Relaxed structures from a DFT study of interstitial H near the interface of Si3N4 on Si(001)

They can include metastable forms and reference structures, such as a clean host or a free molecule. Learned potentials proposed many of the starting structures, and made any amorphous part.

A periodic cell (H19N72Si163, charge -1), relaxed in r2SCAN:
254
Lattice="11.5491 0 0 0 11.5491 0 0.5542 0.4135 28.1478" pbc="T T T"
N 6.858 3.537 0.037
N 11.394 5.05 0.083
Si 6.538 8.95 0.08
N 6.561 10.646 0.132
H 0.167 5.979 0.334
N 4.033 3.953 0.472
N 4.152 0.224 0.577
Si 9.714 0.458 0.81
Si 9.926 4.572 0.981
Si 9.7 8.473 0.973
Si 2.47 3.487 1.171
Si 5.636 3.818 1.224
Si 2.748 7.677 1.18
Si 2.542 11.492 1.25
Si 5.641 11.419 1.422
Si 5.124 7.841 1.554
Si 9.973 2.375 2.224
Si 2.156 5.691 2.387
Si 9.775 6.397 2.387
Si 5.884 5.831 2.508
Si 2.186 9.552 2.534
Si 9.637 10.205 2.495
Si 5.987 1.927 2.58
Si 2.279 1.798 2.704
Si 5.711 9.676 2.933
Si 8.036 2.167 3.727
Si 0.198 6.051 3.711
Si 0.134 9.88 3.749
Si 0.213 2.149 3.791
Si 7.871 6.051 3.772
Si 3.977 5.762 3.901
Si 7.819 9.855 3.953
Si 4.148 1.933 4.067
Si 3.821 9.742 4.208
Si 0.187 4.109 5.114
Si 7.936 4.083 5.123
Si 0.171 7.93 5.139
Si 0.175 0.216 5.186
Si 7.9 0.274 5.231
Si 7.854 7.891 5.242
Si 4.072 3.924 5.319
Si 3.954 7.705 5.306
Si 4.019 0.116 5.495
Si 9.835 4.056 6.524
Si 9.82 0.182 6.599
Si 2.075 4.032 6.563
Si 6.036 4.025 6.579
Si 2.029 7.849 6.608
Si 5.928 7.842 6.597
Si 9.814 7.863 6.551
Si 2.023 0.205 6.685
Si 6.022 0.192 6.692
Si 9.819 2.149 7.923
Si 9.816 5.952 7.937
Si 5.994 2.146 7.996
Si 2.045 2.155 7.986
Si 2.059 5.935 7.957
Si 5.973 5.936 7.961
Si 2.072 9.769 7.972
Si 5.978 9.757 7.975
Si 9.81 9.771 7.952
Si 7.922 2.148 9.33
Si 4.014 2.157 9.296
Si 11.716 5.935 9.337
Si 4.012 5.959 9.286
Si 7.892 5.953 9.315
Si 7.889 9.742 9.342
Si 4.023 9.778 9.305
Si 11.695 2.152 9.353
Si 11.721 9.748 9.351
Si 4.021 0.187 10.596
Si 7.898 0.183 10.611
Si 11.72 0.176 10.629
Si 4.002 4.073 10.682
Si 7.887 4.071 10.719
Si 11.719 4.064 10.744
Si 4.018 7.849 10.699
Si 7.877 7.823 10.743
Si 11.73 7.82 10.747
Si 5.953 0.225 11.925
Si 2.108 0.206 11.959
Si 5.918 4.088 12.044
Si 9.804 11.672 11.973
Si 2.115 4.083 12.099
Si 9.802 4.076 12.096
Si 2.122 7.834 12.122
Si 5.92 7.832 12.101
Si 9.801 7.787 12.112
Si 5.884 2.13 13.315
Si 9.809 2.062 13.269
Si 2.077 9.858 13.333
Si 5.978 9.873 13.28
Si 2.148 2.105 13.355
Si 9.8 9.76 13.36
Si 2.143 5.934 13.604
Si 5.884 5.916 13.562
Si 9.806 5.921 13.598
Si 7.855 2.023 14.53
Si 11.73 2.026 14.596
Si 4.049 10.023 14.576
Si 7.864 9.741 14.68
Si 11.712 9.781 14.719
Si 4.027 2.195 14.793
Si 7.813 5.849 14.923
Si 11.766 5.928 14.992
Si 4.029 5.929 15.118
Si 7.851 11.722 15.926
Si 4.122 8.224 15.979
Si 11.644 11.729 16.024
Si 4.014 0.283 16.13
Si 7.87 3.744 16.079
Si 11.722 3.793 16.101
Si 7.772 7.869 16.15
Si 11.842 7.981 16.25
Si 3.999 3.808 16.576
H 9.615 9.792 17.131
Si 9.684 0.681 17.288
Si 9.8 3.156 17.285
Si 9.742 8.303 17.31
Si 2.359 8.683 17.402
Si 6.03 11.704 17.391
Si 1.992 11.791 17.404
Si 5.909 8.533 17.471
Si 6.176 3.221 17.646
Si 1.812 3.312 17.736
N 6.075 10.136 18.186
N 2.109 10.251 18.264
N 1.63 1.643 18.486
N 6.283 1.553 18.457
N 2.774 7.436 18.552
N 5.659 7.38 18.746
H 6.389 6.675 18.817
N 9.812 4 18.873
N 6.656 4.339 18.946
N 1.344 4.529 18.942
H 11.588 7.181 18.905
H 6.807 10.1 18.907
N 4.025 5.103 19.437
Si 4.183 6.836 19.413
N 11.129 9.891 19.446
Si 9.926 11.158 19.406
Si 1.359 7.334 19.546
Si 9.816 8.715 19.616
Si 8.233 4.068 19.673
Si 11.338 4.251 19.762
Si 1.243 10.152 19.798
Si 0.786 1.369 20.056
N 8.744 10.081 20.121
N 10.671 0.873 20.228
Si 6.421 1.688 20.219
Si 5.377 4.305 20.191
Si 2.478 4.896 20.268
H 10.051 1.654 20.414
N 7.833 2.619 20.611
N 1.637 8.735 20.55
N 5.112 2.708 20.701
N 0.51 2.928 20.658
N 1.753 6.335 20.821
N 1.592 11.537 20.813
H 4.01 10.279 20.868
N 9.282 7.758 20.977
H 6.122 8.666 21.039
N 8.401 5.047 21.086
N 4.163 7.176 21.186
N 10.958 5.069 21.27
N 5.995 0.563 21.501
Si 2.587 7.732 21.535
H 6.527 5.796 21.611
Si 8.346 9.217 21.6
N 5.787 5.107 21.667
Si 9.601 6.154 21.687
N 6.62 9.222 21.733
N 3.099 4.374 21.812
N 3.991 10.399 21.883
Si 11.256 3.488 22.048
Si 8.307 3.586 21.995
Si 4.89 1.797 22.16
Si 4.291 5.707 22.218
Si 2.655 11.472 22.242
Si 5.704 10.576 22.296
N 3.174 1.576 22.361
N 9.791 2.774 22.378
H 11.573 8.767 22.485
Si 2.51 3.107 22.839
H 11.023 11.569 22.802
N 11.283 7.95 23.012
N 2.404 8.078 23.117
N 0.826 3.037 23.218
N 8.964 9.54 23.225
N 9.284 6.411 23.418
N 7.996 3.802 23.703
N 5.442 2.034 23.817
Si 9.808 8.081 23.832
N 2.094 10.837 23.811
N 10.89 11.522 23.811
N 8.226 0.943 23.85
Si 9.112 2.409 23.903
N 4.218 5.949 23.917
Si 1.082 7.418 23.907
N 6.061 10.826 23.998
N 1.353 5.777 24.074
Si 9.227 11.079 24.183
H 4.42 7.925 24.277
Si 2.647 9.238 24.337
N 3.085 3.53 24.374
Si 6.594 0.887 24.451
H 0.598 5.269 24.529
Si 8.387 5.319 24.482
Si 2.821 5.206 24.745
N 4.288 8.837 24.707
Si 11.991 2.746 24.847
Si 0.797 11.544 24.781
N 7.04 6.294 24.881
Si 5.493 5.637 25.024
N 10.283 2.512 25.07
Si 4.466 2.797 25.077
N 1.346 8.422 25.289
Si 5.57 9.77 25.286
N 1.3 1.489 25.537
N 10.074 8.4 25.551
N 5.234 4.14 25.798
N 11.946 4.089 25.905
N 8.799 10.837 25.856
N 9.109 4.877 26.011
N 11.872 10.719 26.147
N 6.596 1.044 26.191
N 3.926 1.733 26.32
Si 10.306 3.721 26.253
N 6.98 8.832 26.263
Si 11.637 9.038 26.26
Si 6.765 7.078 26.441
Si 8.794 9.223 26.362
N 2.808 5.345 26.479
N 4.818 10.603 26.525
N 5.19 6.522 26.558
H 2.537 9.708 26.936
Si 5.056 0.653 27.009
Si 2.307 1.727 26.959
H 4.124 10.054 27.013
Si 8.005 11.944 27.041
Si 4.433 5.077 27.08
Si 1.415 4.586 27.166
H 2.699 9.146 27.427
H 10.264 3.254 27.635
Si 8.583 5.085 27.685
N 7.789 6.582 27.681
Si 11.988 11.08 27.83
N 9.044 1.332 27.903
N 2.059 3.196 27.944
N 11.571 9.256 28.022
N 2.016 11.909 28.013
H 7.746 2.981 28.133
H 8.362 7.315 28.088
N 8.823 8.999 28.072

A periodic cell (H19N72Si163, charge +1), relaxed in HSE06:
254
Lattice="11.5491 0 0 0 11.5491 0 0.5542 0.4135 28.1478" pbc="T T T"
H 7.347 2.538 0.025
N 6.99 3.502 0.051
N 11.502 5.054 0.085
Si 6.585 8.947 0.06
N 6.535 10.635 0.104
H 0.22 6.002 0.313
N 4.136 3.832 0.372
H 7.272 6.591 0.367
N 4.169 0.205 0.574
Si 9.734 0.448 0.795
Si 10.002 4.578 0.942
Si 9.738 8.465 0.946
Si 2.58 3.445 1.093
Si 5.71 3.762 1.178
Si 2.555 11.511 1.228
Si 2.848 7.736 1.373
Si 5.655 11.406 1.423
Si 5.237 7.831 1.578
Si 10.002 2.377 2.191
Si 2.186 5.644 2.324
Si 9.82 6.391 2.355
Si 5.911 5.777 2.509
Si 9.668 10.195 2.471
Si 6.027 1.907 2.576
Si 2.187 9.648 2.595
Si 2.296 1.814 2.678
Si 5.753 9.676 2.945
Si 8.075 2.156 3.714
Si 0.231 6.039 3.684
Si 0.229 2.148 3.769
Si 7.914 6.041 3.755
Si 0.123 9.878 3.773
Si 3.997 5.765 3.887
Si 4.17 1.926 4.042
Si 7.866 9.85 3.952
Si 3.87 9.741 4.228
Si 0.206 4.101 5.102
Si 7.958 4.073 5.107
Si 0.198 7.912 5.132
Si 0.189 0.226 5.187
Si 7.928 0.271 5.223
Si 7.884 7.878 5.229
Si 4.07 3.918 5.297
Si 3.977 7.698 5.312
Si 4.03 0.128 5.495
Si 9.851 4.053 6.513
Si 9.836 7.846 6.545
Si 9.837 0.177 6.601
Si 2.083 4.024 6.557
Si 6.045 4.026 6.552
Si 2.046 7.838 6.608
Si 5.958 7.833 6.59
Si 2.034 0.2 6.684
Si 6.041 0.185 6.68
Si 9.829 2.147 7.915
Si 9.829 5.941 7.936
Si 9.827 9.759 7.943
Si 2.054 2.149 7.983
Si 5.997 2.144 7.976
Si 2.071 5.924 7.955
Si 5.985 5.925 7.952
Si 2.085 9.761 7.967
Si 5.991 9.751 7.966
Si 4.024 2.148 9.289
Si 7.924 2.145 9.315
Si 11.701 2.146 9.346
Si 4.024 5.949 9.282
Si 7.9 5.941 9.311
Si 11.728 5.924 9.336
Si 0.185 9.735 9.346
Si 7.901 9.73 9.333
Si 4.035 9.767 9.3
Si 4.024 0.179 10.589
Si 7.899 0.175 10.596
Si 11.726 0.167 10.617
Si 4.008 4.061 10.678
Si 7.888 4.059 10.715
Si 11.727 4.052 10.741
Si 4.024 7.838 10.695
Si 7.878 7.812 10.739
Si 11.739 7.809 10.746
Si 5.955 0.213 11.917
Si 2.108 0.199 11.952
Si 5.919 4.073 12.044
Si 9.807 11.662 11.955
Si 2.12 4.068 12.096
Si 9.805 4.061 12.088
Si 2.129 7.822 12.124
Si 5.921 7.821 12.103
Si 9.804 7.773 12.103
Si 9.811 2.045 13.259
Si 5.882 2.111 13.313
Si 9.797 9.752 13.344
Si 2.078 9.853 13.327
Si 5.972 9.866 13.28
Si 2.146 2.092 13.357
Si 2.144 5.916 13.603
Si 5.878 5.9 13.56
Si 9.805 5.906 13.589
Si 7.859 2 14.519
Si 11.723 2.02 14.598
Si 4.042 10.025 14.582
Si 7.865 9.729 14.668
Si 11.707 9.776 14.703
Si 4.024 2.17 14.796
Si 7.811 5.829 14.912
Si 11.761 5.912 14.985
Si 4.023 5.902 15.123
Si 7.848 11.704 15.923
Si 4.102 8.21 15.964
Si 11.641 11.718 16.017
Si 7.867 3.719 16.063
Si 11.694 3.782 16.112
Si 7.765 7.854 16.129
Si 4.009 0.275 16.162
Si 11.832 7.974 16.23
Si 3.989 3.762 16.589
H 9.613 9.8 17.134
Si 9.684 0.671 17.276
Si 9.771 3.139 17.3
Si 9.734 8.304 17.28
Si 5.897 8.507 17.441
Si 2.333 8.678 17.387
Si 6.042 11.668 17.407
Si 1.965 11.782 17.425
Si 6.201 3.151 17.637
Si 1.769 3.276 17.749
N 6.082 10.094 18.178
N 2.087 10.235 18.272
N 6.341 1.507 18.487
N 1.555 1.623 18.52
N 2.734 7.43 18.542
H 6.349 6.61 18.745
N 5.632 7.326 18.689
N 9.758 3.949 18.912
N 6.664 4.253 18.944
H 11.558 7.194 18.905
H 6.824 10.047 18.884
N 1.286 4.471 18.977
N 3.97 5.071 19.373
Si 4.153 6.807 19.356
Si 9.902 11.134 19.389
Si 1.333 7.335 19.543
N 11.113 9.88 19.452
Si 9.816 8.694 19.583
Si 8.21 4.021 19.76
Si 11.277 4.22 19.777
Si 1.223 10.139 19.793
Si 0.706 1.354 20.081
Si 5.324 4.245 20.095
N 8.724 10.043 20.09
Si 6.425 1.678 20.244
Si 2.445 4.888 20.237
N 10.593 0.83 20.3
H 9.976 1.633 20.354
N 1.609 8.727 20.573
N 5.071 2.663 20.674
N 11.91 2.896 20.715
N 7.79 2.633 20.777
N 1.735 6.327 20.815
N 1.545 11.527 20.822
H 3.983 10.172 20.92
N 9.306 7.758 20.979
N 8.362 5.058 21.124
N 4.151 7.168 21.125
H 6.117 8.629 21.087
N 10.923 5.101 21.266
H 6.527 5.763 21.402
N 5.987 0.546 21.518
N 5.766 5.105 21.494
Si 2.585 7.71 21.517
Si 8.348 9.188 21.56
Si 9.56 6.156 21.672
N 6.627 9.21 21.75
N 3.09 4.356 21.767
N 3.983 10.393 21.915
Si 4.866 1.77 22.14
Si 11.189 3.582 22.098
Si 4.305 5.688 22.106
Si 8.098 3.691 22.176
Si 2.632 11.469 22.208
H 11.663 8.581 22.34
Si 5.705 10.567 22.298
N 3.156 1.561 22.367
N 9.664 3.06 22.669
H 10.952 11.546 22.746
Si 2.51 3.113 22.815
N 11.386 7.951 23.081
N 2.489 8.063 23.116
N 0.817 3.079 23.216
N 9.016 9.498 23.194
N 9.293 6.461 23.409
N 7.393 4.299 23.649
N 10.763 11.809 23.719
N 8.262 0.869 23.822
Si 9.688 1.801 23.802
N 5.459 2.022 23.798
N 4.462 5.783 23.809
Si 9.885 8.069 23.816
N 2.026 10.821 23.766
Si 1.19 7.405 23.949
N 6.089 10.809 24.003
N 1.538 5.782 24.089
H 4.509 7.95 24.206
Si 9.1 10.935 24.181
Si 2.689 9.252 24.311
Si 6.617 0.881 24.429
N 3.118 3.494 24.362
Si 5.974 5.083 24.424
Si 8.402 5.469 24.514
H 0.817 5.247 24.571
Si 3.034 5.193 24.698
N 4.324 8.797 24.738
Si 0.826 11.605 24.765
Si 0.562 2.804 24.872
N 7.005 6.328 25.013
N 10.424 2.419 25.14
Si 4.498 2.763 25.08
N 1.442 8.444 25.329
Si 5.589 9.77 25.305
N 1.398 1.5 25.502
N 10.12 8.386 25.534
N 5.345 4.138 25.723
N 8.782 10.756 25.847
N 11.987 4.14 25.902
N 9.16 4.874 25.949
N 11.841 10.746 26.077
N 6.615 0.995 26.164
Si 10.339 3.705 26.211
Si 11.672 9.054 26.23
N 3.984 1.73 26.333
N 6.959 8.832 26.304
N 2.936 5.327 26.433
Si 8.813 9.142 26.381
Si 6.689 7.075 26.486
N 4.742 10.592 26.498
H 4.372 7.297 26.762
Si 2.366 1.716 26.948
Si 5.089 0.62 27.014
Si 4.559 5.044 27.003
N 5.133 6.673 26.997
H 4.051 10.059 27.006
Si 8.016 11.907 27.03
Si 1.507 4.61 27.135
H 10.242 3.244 27.595
Si 8.663 5.08 27.639
N 7.835 6.555 27.613
Si 11.992 11.094 27.787
N 9.067 1.282 27.876
N 2.12 3.195 27.897
N 11.608 9.281 27.978
N 2.049 11.876 27.967
H 3.008 8.366 28.095
N 8.852 9 28.075

A periodic cell (H19N72Si163, net moment 1 μB), relaxed in HSE06:
254
Lattice="11.5491 0 0 0 11.5491 0 0.5542 0.4135 28.1478" pbc="T T T"
N 6.868 3.525 0.035
Si 6.547 8.935 0.03
N 11.416 4.999 0.113
N 6.542 10.623 0.116
H 0.116 5.965 0.284
N 4.042 3.936 0.468
N 4.154 0.211 0.572
Si 9.709 0.443 0.8
Si 9.926 4.543 0.98
Si 9.713 8.463 0.956
Si 2.492 3.439 1.142
Si 5.645 3.794 1.215
Si 2.547 11.508 1.233
Si 5.643 11.404 1.409
Si 2.868 7.687 1.59
Si 5.235 7.828 1.597
Si 9.964 2.356 2.218
Si 2.119 5.603 2.397
Si 9.774 6.381 2.372
Si 5.9 5.789 2.523
Si 9.638 10.195 2.482
Si 5.992 1.909 2.576
Si 2.168 9.66 2.624
Si 2.273 1.791 2.711
Si 5.734 9.689 2.95
Si 8.037 2.155 3.728
Si 0.175 6.043 3.721
Si 0.202 2.142 3.789
Si 7.886 6.04 3.782
Si 0.095 9.882 3.787
Si 3.978 5.769 3.901
Si 7.84 9.851 3.966
Si 4.152 1.928 4.063
Si 3.859 9.753 4.248
Si 0.181 4.097 5.123
Si 7.938 4.07 5.126
Si 0.167 0.225 5.206
Si 7.906 0.272 5.238
Si 0.172 7.921 5.152
Si 7.858 7.882 5.246
Si 4.06 3.92 5.316
Si 3.956 7.703 5.32
Si 4.023 0.136 5.518
Si 9.831 4.049 6.532
Si 9.816 0.182 6.616
Si 2.069 4.027 6.567
Si 6.031 4.025 6.574
Si 2.029 7.845 6.617
Si 5.935 7.838 6.605
Si 9.813 7.855 6.561
Si 2.02 0.203 6.696
Si 6.03 0.191 6.703
Si 9.816 2.148 7.935
Si 9.816 5.945 7.944
Si 5.99 2.148 7.998
Si 2.042 2.153 7.994
Si 2.058 5.929 7.962
Si 5.973 5.93 7.964
Si 2.071 9.766 7.978
Si 5.979 9.754 7.981
Si 9.81 9.765 7.959
Si 4.013 2.154 9.3
Si 7.917 2.15 9.335
Si 7.89 5.947 9.319
Si 11.716 5.931 9.342
Si 4.012 5.955 9.288
Si 7.889 9.737 9.348
Si 4.024 9.772 9.309
Si 11.692 2.15 9.36
Si 11.721 9.743 9.357
Si 4.02 0.183 10.598
Si 7.895 0.18 10.611
Si 11.719 0.173 10.631
Si 4.002 4.07 10.684
Si 7.885 4.068 10.725
Si 11.719 4.062 10.749
Si 4.018 7.844 10.701
Si 7.875 7.816 10.746
Si 11.73 7.815 10.751
Si 5.951 0.22 11.925
Si 2.107 0.202 11.959
Si 5.916 4.085 12.047
Si 9.802 11.669 11.972
Si 2.115 4.079 12.1
Si 9.801 4.074 12.098
Si 2.122 7.828 12.124
Si 5.919 7.825 12.104
Si 9.799 7.782 12.113
Si 5.883 2.124 13.314
Si 9.808 2.058 13.268
Si 2.075 9.853 13.331
Si 5.979 9.868 13.279
Si 2.148 2.1 13.353
Si 9.796 9.757 13.358
Si 2.143 5.929 13.604
Si 5.883 5.91 13.564
Si 9.804 5.918 13.6
Si 7.855 2.02 14.528
Si 11.729 2.022 14.592
Si 4.048 10.018 14.571
Si 7.863 9.738 14.68
Si 11.709 9.777 14.713
Si 4.027 2.188 14.79
Si 7.812 5.844 14.925
Si 11.764 5.924 14.989
Si 4.027 5.918 15.117
Si 7.851 11.721 15.923
Si 4.12 8.216 15.97
Si 11.644 11.725 16.016
Si 4.016 0.276 16.126
Si 7.867 3.736 16.079
Si 11.719 3.788 16.096
Si 7.773 7.867 16.148
Si 11.841 7.979 16.244
Si 3.997 3.798 16.57
H 9.619 9.806 17.121
Si 9.688 0.677 17.278
Si 9.799 3.147 17.281
Si 9.745 8.316 17.302
Si 2.358 8.68 17.391
Si 6.031 11.7 17.387
Si 1.992 11.786 17.394
Si 5.905 8.529 17.462
Si 6.172 3.209 17.646
Si 1.81 3.302 17.729
N 6.082 10.13 18.171
N 2.11 10.244 18.249
N 6.279 1.548 18.456
N 1.63 1.638 18.473
N 2.771 7.428 18.536
N 5.648 7.374 18.733
H 6.378 6.673 18.805
N 9.81 3.988 18.869
N 6.653 4.328 18.942
N 1.34 4.516 18.937
H 11.585 7.183 18.875
H 6.818 10.093 18.885
N 4.021 5.092 19.428
Si 4.176 6.826 19.401
N 11.137 9.882 19.431
Si 9.938 11.148 19.39
Si 1.356 7.327 19.522
Si 9.827 8.71 19.61
Si 8.231 4.061 19.667
Si 11.335 4.239 19.754
Si 1.249 10.145 19.779
Si 0.79 1.362 20.038
N 8.761 10.072 20.115
N 10.681 0.863 20.211
Si 6.42 1.692 20.214
Si 5.375 4.299 20.185
Si 2.475 4.89 20.255
H 10.062 1.641 20.407
N 1.636 8.725 20.532
N 7.829 2.62 20.611
N 5.11 2.706 20.701
N 0.51 2.918 20.652
N 1.743 6.327 20.803
N 1.602 11.531 20.793
H 4.003 10.24 20.879
N 9.297 7.758 20.979
H 6.136 8.672 21.034
N 8.399 5.045 21.079
N 4.154 7.165 21.174
N 10.953 5.056 21.264
N 5.998 0.568 21.503
Si 2.577 7.715 21.512
H 6.526 5.786 21.599
Si 8.357 9.216 21.59
N 5.783 5.103 21.658
Si 9.601 6.147 21.68
N 6.632 9.232 21.723
N 3.094 4.374 21.805
N 3.997 10.403 21.885
Si 11.253 3.479 22.038
Si 8.311 3.586 21.988
Si 4.891 1.794 22.155
Si 4.285 5.698 22.203
Si 2.657 11.479 22.217
Si 5.709 10.579 22.286
N 3.176 1.577 22.353
N 9.79 2.764 22.371
H 11.584 8.723 22.452
Si 2.508 3.106 22.826
H 11.016 11.571 22.803
N 11.294 7.937 23.02
N 2.404 8.072 23.095
N 0.826 3.043 23.211
N 8.972 9.537 23.22
N 9.277 6.413 23.411
N 8.006 3.8 23.698
N 5.441 2.023 23.815
Si 9.813 8.077 23.814
N 2.086 10.846 23.784
N 10.885 11.526 23.811
N 8.226 0.939 23.862
Si 9.115 2.406 23.896
N 4.22 5.939 23.909
Si 1.097 7.418 23.91
N 6.06 10.815 23.997
N 1.364 5.782 24.101
H 4.416 7.931 24.232
Si 9.226 11.073 24.178
Si 2.649 9.256 24.282
Si 6.591 0.874 24.444
N 3.082 3.517 24.369
H 0.608 5.271 24.545
Si 8.393 5.316 24.474
Si 2.832 5.191 24.744
N 4.282 8.833 24.677
Si 11.996 2.746 24.836
Si 0.795 11.543 24.765
N 7.041 6.28 24.888
Si 5.491 5.628 25.014
N 10.289 2.518 25.06
Si 4.465 2.781 25.066
N 1.372 8.45 25.277
Si 5.552 9.766 25.277
N 1.298 1.482 25.528
N 10.088 8.397 25.537
N 5.229 4.128 25.786
N 11.952 4.079 25.907
N 8.799 10.825 25.851
N 9.118 4.882 26.008
N 11.887 10.718 26.138
N 6.579 1 26.187
Si 10.309 3.719 26.247
Si 11.646 9.044 26.238
N 3.929 1.714 26.311
N 6.975 8.825 26.279
Si 8.809 9.214 26.348
Si 6.768 7.059 26.44
N 2.816 5.327 26.486
N 4.758 10.569 26.519
N 5.192 6.503 26.559
H 3.128 8.188 26.836
Si 2.312 1.702 26.936
Si 5.044 0.62 27
H 4.029 10.035 26.968
Si 7.998 11.923 27.032
Si 4.442 5.049 27.069
Si 1.425 4.558 27.165
H 10.245 3.236 27.627
H 3.046 8.387 27.562
Si 8.586 5.077 27.677
N 7.785 6.573 27.691
Si 11.994 11.068 27.818
N 9.031 1.305 27.906
N 2.074 3.166 27.935
N 11.592 9.246 28.006
N 2.035 11.871 27.994
H 7.76 2.971 28.127
H 8.377 7.307 28.067
N 8.833 8.988 28.057
